Relaxed structures from a DFT study of these cases:
- bis(ethylcyclopentadienyl)ruthenium adsorbed on a full inhibitor layer of pyridine (bound by pyridine → C5H4N* + ½ H2; 4.6 per nm²) on bare Mo(110)
- the reaction Ru(EtCp)2 → C14H17Ru* + H* (by C-H scission; Ru(EtCp)2 = bis(ethylcyclopentadienyl)ruthenium) at a full inhibitor layer of pyridine (bound by pyridine → C5H4N* + ½ H2; 4.6 per nm²) on bare Mo(110)
- the reaction [C5H4N]* + Ru(EtCp)2 → EtCp* + [C5H4N]Ru(EtCp)* (Ru(EtCp)2 = bis(ethylcyclopentadienyl)ruthenium) at a full inhibitor layer of pyridine (bound by pyridine → C5H4N* + ½ H2; 4.6 per nm²) on bare Mo(110)
- the reaction Ru(EtCp)2 → Ru(EtCp)* + EtCp* (Ru(EtCp)2 = bis(ethylcyclopentadienyl)ruthenium) at a full inhibitor layer of pyridine (bound by pyridine → C5H4N* + ½ H2; 4.6 per nm²) on bare Mo(110)
- bis(ethylcyclopentadienyl)ruthenium adsorbed on a full inhibitor layer of pyridine (bound by pyridine → C5H4N* + ½ H2; 4.6 per nm²), less one molecule per cell, on bare Mo(110)
- the reaction Ru(EtCp)2 → C14H17Ru* + H* (by C-H scission; Ru(EtCp)2 = bis(ethylcyclopentadienyl)ruthenium) at a full inhibitor layer of pyridine (bound by pyridine → C5H4N* + ½ H2; 4.6 per nm²), less one molecule per cell, on bare Mo(110)
- the reaction [C5H4N]* + Ru(EtCp)2 → EtCp* + [C5H4N]Ru(EtCp)* (Ru(EtCp)2 = bis(ethylcyclopentadienyl)ruthenium) at a full inhibitor layer of pyridine (bound by pyridine → C5H4N* + ½ H2; 4.6 per nm²), less one molecule per cell, on bare Mo(110)

They can include metastable forms and reference structures, such as a clean host or a free molecule. Learned potentials proposed many of the starting structures, and made any amorphous part.

A slab (C49H46Mo88N7Ru), relaxed in r2SCAN+rVV10 with the first 44 atoms held:
191
Lattice="12.9631 0 0 -6.1003 11.8623 0 0 0 32.5" pbc="T T F"
Mo 6.482 0 6
Mo 9.15 0.539 6
Mo 11.819 1.078 6
Mo 1.525 1.618 6
Mo 4.194 2.157 6
Mo 6.863 2.696 6
Mo 9.532 3.235 6
Mo -0.762 3.774 6
Mo 1.906 4.314 6
Mo 4.575 4.853 6
Mo 7.244 5.392 6
Mo -3.05 5.931 6
Mo -0.381 6.47 6
Mo 2.288 7.01 6
Mo 4.957 7.549 6
Mo 7.625 8.088 6
Mo -2.669 8.627 6
Mo 0 9.166 6
Mo 2.669 9.706 6
Mo 5.338 10.245 6
Mo -4.957 10.784 6
Mo -2.288 11.323 6
Mo 0 0 8.223
Mo 2.669 0.539 8.223
Mo 5.338 1.078 8.223
Mo 8.007 1.618 8.223
Mo 10.676 2.157 8.223
Mo 0.381 2.696 8.223
Mo 3.05 3.235 8.223
Mo 5.719 3.774 8.223
Mo 8.388 4.314 8.223
Mo -1.906 4.853 8.223
Mo 0.763 5.392 8.223
Mo 3.431 5.931 8.223
Mo 6.1 6.47 8.223
Mo 8.769 7.01 8.223
Mo -1.525 7.549 8.223
Mo 1.144 8.088 8.223
Mo 3.813 8.627 8.223
Mo 6.482 9.166 8.223
Mo -3.813 9.706 8.223
Mo -1.144 10.245 8.223
Mo 1.525 10.784 8.223
Mo 4.194 11.323 8.223
Mo 6.452 0.007 10.419
Mo 6.877 2.692 10.448
Mo -0.775 3.784 10.411
Mo 4.972 7.538 10.437
Mo 7.625 8.114 10.445
Mo 2.677 9.686 10.448
Mo 5.309 10.26 10.44
Mo -2.285 11.289 10.436
Mo 9.14 0.536 10.479
Mo 11.83 1.085 10.492
Mo 1.55 1.613 10.457
Mo 4.173 2.165 10.465
Mo 9.543 3.248 10.472
Mo 1.879 4.299 10.495
Mo 4.563 4.837 10.462
Mo 7.241 5.388 10.467
Mo 9.889 5.959 10.458
Mo -0.383 6.476 10.48
Mo 2.282 7.017 10.452
Mo -2.655 8.631 10.457
Mo 0.017 9.177 10.479
Mo -4.973 10.772 10.476
Mo 5.374 1.077 12.545
Mo 2.626 0.513 12.587
Mo 8.015 1.636 12.632
Mo 10.675 2.14 12.647
Mo 5.742 3.791 12.649
Mo 8.371 4.303 12.634
Mo -1.832 4.831 12.638
Mo 0.784 5.389 12.646
Mo 3.401 5.878 12.604
Mo 6.063 6.491 12.577
Mo 8.771 7.014 12.577
Mo -1.512 7.554 12.624
Mo 3.806 8.675 12.608
Mo -1.152 10.225 12.636
Mo 1.534 10.83 12.648
Mo 4.21 11.325 12.617
Mo 6.857 11.822 12.629
Mo 0.344 2.66 12.709
Mo 1.151 8.013 12.668
Mo 6.457 9.128 12.66
Mo -3.744 9.766 12.718
Mo 3.17 3.199 12.774
C 6.819 0.567 14.24
N 5.107 5.405 14.23
C -2.636 6.296 14.203
C 2.834 10.083 14.233
C 1.217 1.433 14.267
C -1.311 3.304 14.268
N -0.213 4.228 14.297
N 9.14 5.511 14.294
N -0.022 11.207 14.267
N 2.593 1.79 14.368
C 4.035 4.472 14.365
N 2.365 8.74 14.36
C 7.23 9.361 14.653
N -4.377 9.515 14.774
H 6.399 6.788 15.126
C 5.557 6.127 15.321
H 3.656 11.754 15.33
H 12.513 0.634 15.398
C 0.615 0.843 15.423
H 4.377 1.656 15.443
C -2.098 6.796 15.427
H -1.151 7.33 15.379
H -0.755 9.625 15.393
C 3.337 10.718 15.411
C 7.154 1.133 15.509
C 3.321 1.409 15.477
H 7.675 2.087 15.506
H 10.24 2.256 15.513
C 11.103 2.916 15.532
C 0.266 4.647 15.523
H 7.691 4.665 15.499
H 1.092 5.344 15.466
C 8.569 5.3 15.524
C -0.278 10.595 15.479
H 2.114 7.086 15.589
C 2.452 8.115 15.58
C 3.485 4.383 15.687
H 2.668 3.695 15.841
H 5.41 9.09 15.753
C 6.48 9.213 15.833
C -3.78 9.53 15.972
H -2.71 9.687 15.971
C 4.985 6.049 16.548
C 1.339 0.593 16.559
C 2.732 0.848 16.571
C -2.716 6.596 16.631
C 3.36 10.082 16.622
C 6.847 0.522 16.693
C -1.347 3.34 16.721
C -0.243 4.23 16.709
C 3.909 5.152 16.736
C 9.065 5.823 16.682
C 2.904 8.742 16.704
C 0.068 11.142 16.672
C 7.095 9.2 17.075
H 6.624 4.026 17.16
C -4.487 9.365 17.15
H 5.377 6.661 17.349
H 0.852 0.177 17.432
H 3.346 0.595 17.428
H -2.287 7.002 17.541
H 3.72 10.597 17.506
H 7.125 0.974 17.635
H 0.195 4.6 17.629
H 8.552 5.627 17.616
H 2.914 8.2 17.642
H -0.158 10.608 17.587
H 11.182 3.015 17.659
H 3.434 5.063 17.707
H 6.499 9.085 17.976
C 6.623 3.472 18.084
H -3.961 9.38 18.097
H 4.472 2.907 18.282
C 5.472 2.886 18.689
H 8.77 3.477 18.722
C 7.749 3.181 18.912
H 7.063 7.099 19.279
H 4.433 6.533 19.442
C 5.87 2.233 19.897
C 7.285 2.422 20.032
Ru 6.318 4.378 20.038
H 2.979 4.027 20.05
C 6.581 6.543 20.07
H 2.349 5.664 20.245
C 5.188 6.238 20.155
H 4.876 0.421 20.369
C 4.972 1.432 20.787
H 3.968 1.866 20.752
H 7.899 2.054 20.84
C 2.6 4.745 20.78
H 1.676 4.351 21.206
C 7.223 5.98 21.214
C 4.957 5.48 21.349
H 8.275 6.038 21.445
C 3.636 5.003 21.868
C 6.224 5.328 21.999
C 5.449 1.335 22.23
H 6.403 0.809 22.299
H 3.798 4.091 22.45
H 3.243 5.746 22.572
H 5.587 2.331 22.655
H 4.728 0.792 22.844
H 6.39 4.81 22.933

A slab (C49H46Mo88N7Ru), relaxed in r2SCAN+rVV10 with the first 44 atoms held:
191
Lattice="12.9631 0 0 -6.1003 11.8623 0 0 0 32.5" pbc="T T F"
Mo 6.482 0 6
Mo 9.15 0.539 6
Mo 11.819 1.078 6
Mo 1.525 1.618 6
Mo 4.194 2.157 6
Mo 6.863 2.696 6
Mo 9.532 3.235 6
Mo -0.762 3.774 6
Mo 1.906 4.314 6
Mo 4.575 4.853 6
Mo 7.244 5.392 6
Mo -3.05 5.931 6
Mo -0.381 6.47 6
Mo 2.288 7.01 6
Mo 4.957 7.549 6
Mo 7.625 8.088 6
Mo -2.669 8.627 6
Mo 0 9.166 6
Mo 2.669 9.706 6
Mo 5.338 10.245 6
Mo -4.957 10.784 6
Mo -2.288 11.323 6
Mo 0 0 8.223
Mo 2.669 0.539 8.223
Mo 5.338 1.078 8.223
Mo 8.007 1.618 8.223
Mo 10.676 2.157 8.223
Mo 0.381 2.696 8.223
Mo 3.05 3.235 8.223
Mo 5.719 3.774 8.223
Mo 8.388 4.314 8.223
Mo -1.906 4.853 8.223
Mo 0.763 5.392 8.223
Mo 3.431 5.931 8.223
Mo 6.1 6.47 8.223
Mo 8.769 7.01 8.223
Mo -1.525 7.549 8.223
Mo 1.144 8.088 8.223
Mo 3.813 8.627 8.223
Mo 6.482 9.166 8.223
Mo -3.813 9.706 8.223
Mo -1.144 10.245 8.223
Mo 1.525 10.784 8.223
Mo 4.194 11.323 8.223
Mo 6.451 0.01 10.416
Mo 6.878 2.696 10.45
Mo -0.771 3.777 10.399
Mo 4.969 7.537 10.437
Mo 7.625 8.115 10.445
Mo 5.309 10.259 10.441
Mo -2.285 11.287 10.435
Mo 9.14 0.537 10.481
Mo 11.83 1.082 10.494
Mo 1.552 1.609 10.458
Mo 4.171 2.166 10.466
Mo 9.544 3.248 10.474
Mo 1.879 4.298 10.493
Mo 4.562 4.838 10.463
Mo 7.24 5.389 10.469
Mo 9.888 5.955 10.459
Mo -0.383 6.475 10.478
Mo 2.281 7.017 10.45
Mo -2.655 8.629 10.459
Mo 0.017 9.179 10.481
Mo 2.676 9.688 10.45
Mo -4.972 10.77 10.477
Mo 5.372 1.076 12.542
Mo 2.626 0.508 12.585
Mo 8.016 1.633 12.637
Mo 8.357 4.296 12.65
Mo -1.823 4.828 12.63
Mo 0.781 5.388 12.639
Mo 3.4 5.875 12.602
Mo 6.057 6.49 12.579
Mo 8.783 6.998 12.578
Mo -1.501 7.571 12.62
Mo 3.803 8.68 12.61
Mo -1.148 10.225 12.641
Mo 4.209 11.325 12.621
Mo 6.857 11.822 12.631
Mo 10.673 2.143 12.651
Mo 0.343 2.66 12.704
Mo 5.747 3.793 12.65
Mo 1.152 8.015 12.666
Mo 6.455 9.125 12.656
Mo -3.738 9.763 12.72
Mo 1.534 10.833 12.657
Mo 3.167 3.198 12.772
C 6.813 0.59 14.247
N 5.09 5.421 14.236
C -2.647 6.211 14.171
C 2.807 10.072 14.246
C 1.21 1.43 14.263
C -1.321 3.308 14.27
N -0.214 4.223 14.287
N 9.089 5.503 14.316
N -0.012 11.219 14.273
N 2.586 1.783 14.361
C 4.036 4.466 14.367
N 2.365 8.718 14.359
C 7.232 9.376 14.645
N -4.375 9.524 14.774
H 6.347 6.832 15.136
C 5.534 6.137 15.333
C -2.075 6.791 15.342
H -1.095 7.259 15.254
H 12.503 0.647 15.4
C 0.605 0.852 15.423
H 4.37 1.643 15.433
H 1.112 5.334 15.44
H -0.727 9.633 15.405
C 3.294 10.701 15.435
H 3.588 11.745 15.371
C 7.093 1.188 15.517
C 3.313 1.402 15.47
H 7.595 2.152 15.511
H 10.238 2.27 15.535
C 11.104 2.928 15.543
C 0.279 4.646 15.508
C -0.284 10.619 15.487
H 7.643 4.775 15.612
C 8.531 5.395 15.564
H 2.165 7.034 15.558
C 2.476 8.072 15.567
C 3.502 4.346 15.693
H 5.402 9.129 15.737
H 2.689 3.654 15.843
C 6.473 9.244 15.822
C -3.786 9.551 15.975
H -2.715 9.708 15.98
C 1.328 0.609 16.561
C 2.723 0.855 16.57
C 4.993 6.013 16.57
C -2.701 6.724 16.557
C 3.337 10.042 16.634
C 6.742 0.602 16.703
C -1.329 3.352 16.725
C -0.221 4.238 16.7
C 9.056 5.997 16.671
C 2.919 8.69 16.698
C 0.002 11.2 16.681
C 3.939 5.087 16.756
C 7.081 9.237 17.067
C -4.501 9.4 17.151
H 0.839 0.207 17.439
H 3.335 0.613 17.43
H 5.38 6.621 17.377
H -2.251 7.186 17.43
H 3.693 10.545 17.524
H 6.958 1.091 17.644
H 6.386 4.143 17.59
H 0.227 4.606 17.614
H 8.559 5.87 17.624
H 2.955 8.133 17.626
H -0.244 10.679 17.598
H 11.216 3.029 17.671
H 3.476 4.966 17.73
H 8.995 3.496 17.769
H 6.478 9.136 17.966
H -3.983 9.42 18.102
H 10.062 0.822 18.308
C 6.856 3.612 18.404
C 8.235 3.259 18.499
H 7.345 7.299 19.264
C 10.005 0.622 19.381
H 3.103 11.76 19.538
C 6.193 3.105 19.563
H 4.692 5.85 19.591
H 4.964 7.594 19.596
H 10.948 0.166 19.692
C 8.44 2.539 19.719
H -3.097 6.455 19.665
H 5.138 3.188 19.777
H 10.547 2.621 19.99
C 7.687 6.727 20.114
C 9.727 1.914 20.151
Ru 7.717 4.544 20.183
C 4.616 6.753 20.2
C 9.029 6.279 20.322
C 7.168 2.441 20.37
H 3.565 6.93 20.435
H 9.693 1.716 21.226
C 6.887 6.291 21.219
H 6.984 1.945 21.312
C 5.445 6.601 21.468
C 9.068 5.565 21.557
H 9.94 5.108 21.999
C 7.75 5.572 22.106
H 5.022 5.81 22.095
H 5.38 7.524 22.058
H 7.449 5.123 23.041

A slab (C35H28Mo88N7), relaxed in r2SCAN+rVV10 with the first 44 atoms held:
158
Lattice="12.9631 0 0 -6.1003 11.8623 0 0 0 25" pbc="T T F"
Mo 6.482 0 6
Mo 9.15 0.539 6
Mo 11.819 1.078 6
Mo 1.525 1.618 6
Mo 4.194 2.157 6
Mo 6.863 2.696 6
Mo 9.532 3.235 6
Mo -0.762 3.774 6
Mo 1.906 4.314 6
Mo 4.575 4.853 6
Mo 7.244 5.392 6
Mo -3.05 5.931 6
Mo -0.381 6.47 6
Mo 2.288 7.01 6
Mo 4.957 7.549 6
Mo 7.625 8.088 6
Mo -2.669 8.627 6
Mo 0 9.166 6
Mo 2.669 9.706 6
Mo 5.338 10.245 6
Mo -4.957 10.784 6
Mo -2.288 11.323 6
Mo 0 0 8.223
Mo 2.669 0.539 8.223
Mo 5.338 1.078 8.223
Mo 8.007 1.618 8.223
Mo 10.676 2.157 8.223
Mo 0.381 2.696 8.223
Mo 3.05 3.235 8.223
Mo 5.719 3.774 8.223
Mo 8.388 4.314 8.223
Mo -1.906 4.853 8.223
Mo 0.763 5.392 8.223
Mo 3.431 5.931 8.223
Mo 6.1 6.47 8.223
Mo 8.769 7.01 8.223
Mo -1.525 7.549 8.223
Mo 1.144 8.088 8.223
Mo 3.813 8.627 8.223
Mo 6.482 9.166 8.223
Mo -3.813 9.706 8.223
Mo -1.144 10.245 8.223
Mo 1.525 10.784 8.223
Mo 4.194 11.323 8.223
Mo 6.452 0.009 10.415
Mo 6.876 2.697 10.446
Mo -0.772 3.782 10.402
Mo 4.971 7.537 10.439
Mo 7.623 8.112 10.449
Mo 2.676 9.687 10.45
Mo 5.308 10.259 10.439
Mo -2.285 11.287 10.434
Mo 9.14 0.538 10.478
Mo 11.83 1.084 10.49
Mo 1.55 1.61 10.454
Mo 4.171 2.165 10.464
Mo 9.545 3.25 10.471
Mo 1.879 4.298 10.493
Mo 4.562 4.838 10.464
Mo 7.241 5.389 10.47
Mo 9.888 5.958 10.462
Mo -0.382 6.478 10.481
Mo 2.282 7.018 10.453
Mo -2.656 8.629 10.462
Mo 0.018 9.179 10.483
Mo -4.975 10.769 10.476
Mo 5.37 1.076 12.538
Mo 2.626 0.506 12.579
Mo 8.022 1.636 12.625
Mo 10.675 2.145 12.645
Mo 5.742 3.792 12.644
Mo 8.362 4.297 12.643
Mo -1.827 4.834 12.632
Mo 0.783 5.39 12.644
Mo 3.4 5.875 12.608
Mo 6.055 6.489 12.586
Mo 8.775 7.003 12.586
Mo -1.506 7.563 12.625
Mo 3.805 8.68 12.612
Mo -1.145 10.224 12.646
Mo 4.21 11.327 12.617
Mo 6.855 11.821 12.627
Mo 0.342 2.663 12.698
Mo 1.153 8.015 12.674
Mo 6.453 9.125 12.663
Mo -3.74 9.76 12.714
Mo 1.529 10.834 12.656
Mo 3.164 3.199 12.772
C 6.815 0.607 14.231
C 1.199 1.422 14.249
C -2.653 6.232 14.196
C 2.814 10.081 14.239
C -1.311 3.311 14.262
N -0.199 4.217 14.291
N 5.099 5.414 14.25
N 9.102 5.486 14.321
N -0.001 11.23 14.279
N 2.575 1.774 14.355
C 4.046 4.458 14.374
N 2.38 8.726 14.363
C 7.24 9.342 14.653
N -4.365 9.484 14.764
H 6.379 6.79 15.166
H -1.123 7.265 15.32
H 3.581 11.773 15.346
H 12.485 0.622 15.366
C 0.589 0.82 15.395
H 4.355 1.608 15.429
C 5.573 6.087 15.36
C -2.081 6.752 15.395
C 3.3 10.726 15.421
C 7.079 1.243 15.485
C 3.298 1.365 15.457
H 7.57 2.211 15.452
H 10.227 2.283 15.508
C 11.104 2.924 15.527
C 0.3 4.615 15.516
H 1.142 5.293 15.458
H -0.688 9.661 15.451
C -0.265 10.657 15.508
H 7.677 4.665 15.587
C 8.561 5.293 15.567
H 2.204 7.049 15.577
C 2.507 8.089 15.575
C 3.537 4.301 15.705
H 2.717 3.616 15.849
H 5.426 9.079 15.768
C 6.499 9.192 15.839
H -2.685 9.64 15.942
C -3.756 9.491 15.955
C 1.311 0.547 16.527
C 2.705 0.791 16.542
C 5.072 5.908 16.61
C -2.675 6.582 16.616
C 3.35 10.081 16.626
C 6.719 0.689 16.683
C -1.331 3.331 16.715
C -0.21 4.198 16.702
C 9.102 5.818 16.704
C 2.949 8.722 16.7
C 0 11.275 16.689
C 4.015 4.988 16.786
C 7.128 9.157 17.073
C -4.453 9.318 17.137
H 0.822 0.12 17.393
H 3.315 0.525 17.396
H 5.484 6.483 17.429
H -2.219 6.992 17.509
H 3.696 10.6 17.512
H 6.913 1.211 17.612
H 0.243 4.55 17.621
H 2.994 8.171 17.631
H -0.246 10.773 17.616
H 11.193 3.015 17.654
H 8.626 5.622 17.656
H 3.579 4.829 17.767
H 6.544 9.027 17.98
H -3.918 9.316 18.079

A slab (C49H46Mo88N7Ru), relaxed in r2SCAN+rVV10 with the first 44 atoms held:
191
Lattice="12.9631 0 0 -6.1003 11.8623 0 0 0 32.5" pbc="T T F"
Mo 6.482 0 6
Mo 9.15 0.539 6
Mo 11.819 1.078 6
Mo 1.525 1.618 6
Mo 4.194 2.157 6
Mo 6.863 2.696 6
Mo 9.532 3.235 6
Mo -0.762 3.774 6
Mo 1.906 4.314 6
Mo 4.575 4.853 6
Mo 7.244 5.392 6
Mo -3.05 5.931 6
Mo -0.381 6.47 6
Mo 2.288 7.01 6
Mo 4.957 7.549 6
Mo 7.625 8.088 6
Mo -2.669 8.627 6
Mo 0 9.166 6
Mo 2.669 9.706 6
Mo 5.338 10.245 6
Mo -4.957 10.784 6
Mo -2.288 11.323 6
Mo 0 0 8.223
Mo 2.669 0.539 8.223
Mo 5.338 1.078 8.223
Mo 8.007 1.618 8.223
Mo 10.676 2.157 8.223
Mo 0.381 2.696 8.223
Mo 3.05 3.235 8.223
Mo 5.719 3.774 8.223
Mo 8.388 4.314 8.223
Mo -1.906 4.853 8.223
Mo 0.763 5.392 8.223
Mo 3.431 5.931 8.223
Mo 6.1 6.47 8.223
Mo 8.769 7.01 8.223
Mo -1.525 7.549 8.223
Mo 1.144 8.088 8.223
Mo 3.813 8.627 8.223
Mo 6.482 9.166 8.223
Mo -3.813 9.706 8.223
Mo -1.144 10.245 8.223
Mo 1.525 10.784 8.223
Mo 4.194 11.323 8.223
Mo 1.544 1.605 10.438
Mo 4.169 2.168 10.442
Mo 6.874 2.698 10.429
Mo -0.772 3.789 10.397
Mo 2.293 7.008 10.432
Mo 7.632 8.106 10.447
Mo 5.321 10.246 10.398
Mo -2.274 11.294 10.439
Mo 6.49 0.015 10.459
Mo 9.132 0.534 10.495
Mo 11.813 1.07 10.485
Mo 9.547 3.248 10.459
Mo 1.882 4.297 10.482
Mo 4.561 4.838 10.464
Mo 7.246 5.392 10.464
Mo 9.895 5.96 10.463
Mo -0.384 6.473 10.466
Mo 4.969 7.545 10.451
Mo -2.656 8.636 10.47
Mo 0.029 9.196 10.507
Mo 2.682 9.713 10.522
Mo -4.975 10.767 10.471
Mo 5.356 1.091 12.525
Mo 2.623 0.526 12.581
Mo 8.014 1.662 12.584
Mo 10.682 2.167 12.644
Mo 0.318 2.683 12.65
Mo 5.726 3.795 12.619
Mo 8.387 4.318 12.599
Mo -1.853 4.825 12.619
Mo 0.779 5.367 12.621
Mo 3.395 5.868 12.603
Mo 6.067 6.454 12.593
Mo 8.724 7.06 12.612
Mo -1.549 7.54 12.623
Mo 1.107 7.993 12.62
Mo 3.826 8.65 12.621
Mo -1.156 10.27 12.625
Mo 6.847 11.823 12.6
Mo 6.5 9.11 12.683
Mo -3.724 9.778 12.716
Mo 3.148 3.197 12.768
Mo 4.171 11.362 12.753
Mo 1.59 10.687 12.921
H 4.976 9.775 13.653
C 6.84 0.883 14.225
C 1.081 1.394 14.163
C -2.582 6.344 14.198
C -1.219 3.337 14.284
N -0.126 4.261 14.28
N 5.239 5.264 14.274
N 9.258 5.467 14.257
N -0.189 11.665 14.305
N 2.426 1.793 14.376
C 4.073 4.434 14.374
N 2.715 8.308 14.412
C 1.576 9.101 14.483
C 7.313 8.994 14.679
N -4.299 9.233 14.734
C 3.463 11.46 14.915
H 12.329 0.419 15.057
H 9.658 0.682 15.062
H 2.391 11.317 15.108
C 0.426 0.633 15.181
H 6.756 6.309 15.235
H 3.99 6.956 15.331
C 7.144 1.585 15.431
H 7.842 2.41 15.35
H 7.97 4.36 15.45
H 1.236 5.4 15.361
C 5.895 5.677 15.412
C -1.979 6.693 15.439
H -1.079 7.297 15.4
C 3.043 1.406 15.537
C 0.438 4.671 15.464
C 8.813 5.037 15.484
C 3.06 7.486 15.454
H -1.621 10.751 15.498
C -0.784 11.431 15.53
H 4.055 1.763 15.649
H 10.43 2.27 15.633
C 11.293 2.925 15.576
C 0.734 8.878 15.602
H -0.22 9.376 15.623
C 3.624 4.208 15.716
H 2.692 3.681 15.844
H -2.552 9.303 15.818
H 5.617 8.446 15.874
C 6.674 8.669 15.89
C -3.622 9.171 15.889
H 5.257 10.755 15.959
H 3.889 9.678 16.063
C 4.171 10.73 16.068
C 1.076 0.27 16.334
C 2.412 0.68 16.513
C 6.639 1.226 16.647
C -2.46 6.263 16.643
C 2.315 7.386 16.595
C 5.689 0.181 16.686
C -1.071 3.327 16.735
C 0.02 4.222 16.677
C 5.49 5.365 16.674
C 9.379 5.411 16.665
C 1.092 8.074 16.66
C 4.305 4.613 16.83
C 7.371 8.602 17.082
C -4.228 8.882 17.093
H -5.528 11.544 17.093
H 2.955 0.425 17.413
H 2.661 6.745 17.396
C 3.791 11.338 17.384
H 6.93 1.749 17.548
H 6.067 5.724 17.518
H 0.428 7.955 17.51
H 0.512 4.582 17.573
H 8.976 5.022 17.591
H -1.966 6.548 17.565
H -0.909 11.77 17.608
H -1.46 2.997 17.689
H 3.923 4.376 17.818
H 1.745 10.527 17.756
H 11.646 0.767 17.856
H 6.864 8.324 17.996
H -3.635 8.823 17.997
C 10.649 0.446 18.115
C 2.54 11.189 18.065
H 4.902 7.952 18.715
C 8.617 0.218 19.184
C 9.866 0.915 19.216
H 2.063 7.963 19.238
Ru 4.103 10.643 19.464
C 4.825 8.601 19.576
H 6.831 9.618 19.686
H 7.802 0.345 19.882
H 10.164 1.652 19.946
H 3.321 5.99 20.148
C 5.838 9.478 20.085
C 2.393 7.948 20.278
C 3.66 8.733 20.401
H 1.625 5.943 20.648
C 2.56 6.5 20.743
H 1.611 8.442 20.86
C 5.305 10.151 21.224
C 3.969 9.691 21.42
H 2.876 6.457 21.787
H 5.822 10.88 21.829
H 3.292 10.011 22.199
